Relaxed structures from a DFT study of the Σ9 (110) twist grain boundary in fcc Al

They can include metastable forms and reference structures, such as a clean host or a free molecule. Learned potentials proposed many of the starting structures, and made any amorphous part.

The cleaved cell (Al10), relaxed in r2SCAN:
10
Lattice="3.7662 -1.3316 0 0.9415 2.6631 0 0 0 27.1232" pbc="T T F"
Al 2.359 0.669 7.298
Al 0.005 0.003 8.618
Al 2.359 0.669 10.063
Al 0.005 0.003 11.416
Al 2.359 0.669 12.848
Al 0.005 0.003 14.275
Al 2.359 0.669 15.707
Al 0.005 0.003 17.06
Al 2.359 0.669 18.506
Al 0.005 0.003 19.826
